Crystal record: CaAgAl4Ge2 (R-3m)

CaAgAl4Ge2 was derived from CaAuAl4Ge2 (R-3m; itself a constructed crystal) by replacing Au by Cu, then replacing Cu by Ag.

r2SCAN: meta-GGA DFT (VASP), gave the structure
PET-OMat-S: machine-learned potential, relaxed for itself
BEEF-vdW: plane-wave DFT (VASP), relaxed for itself

Computing times, on virtual CPUs of a shared Intel Xeon server
Method | k-points | One run
r2SCAN (VASP) | 11×11×11 | 5.3 min on 8 CPUs
BEEF-vdW (VASP) | 11×11×11 | 2.5 min on 4 CPUs
PET-OMat-S | n/a | under 1 s on 1 CPU
One run is the wall time to compute the 8-atom cell from scratch, at fixed geometry with those k-points, plus any analysis of its bands, orbitals and charges, which differs between methods.

BEEF-vdW is a GGA with nonlocal correlation for dispersion forces, fitted with surface chemistry in mind. The density of states is a broadened average over interpolated bands, and can be 20% or more from the value at the Fermi level itself.

The crystal is trigonal (R-3m). Its primitive cell in POSCAR format:
CaAgAl4Ge2
1.0
4.1823 0 0
-2.0911 -3.622 0
0 2.4146 -10.7489
Al Ca Ge Ag
4 1 2 1
Direct
0.8049 0.6098 0.4148
0.1951 0.3902 0.5852
0.5818 0.1637 0.7455
0.4182 0.8363 0.2545
0 0 0
0.7247 0.4493 0.174
0.2753 0.5507 0.826
0.5 0 0.5

At 0 K, PET-OMat-S finds no imaginary vibration in a supercell of 32 atoms.

Formation energy (eV/atom): r2SCAN gives −0.300, PET-OMat-S gives −0.236, BEEF-vdW gives −0.194
Volume per atom (Å³): r2SCAN gives 20.35, PET-OMat-S gives 20.80, BEEF-vdW gives 21.05
Bulk modulus (GPa): PET-OMat-S gives 61
Density of states at E_F (states/eV per atom): r2SCAN gives 0.16, BEEF-vdW gives 0.17

It has no band gap in r2SCAN, and the states at the Fermi level are mainly Ge p, Ag p and Al p.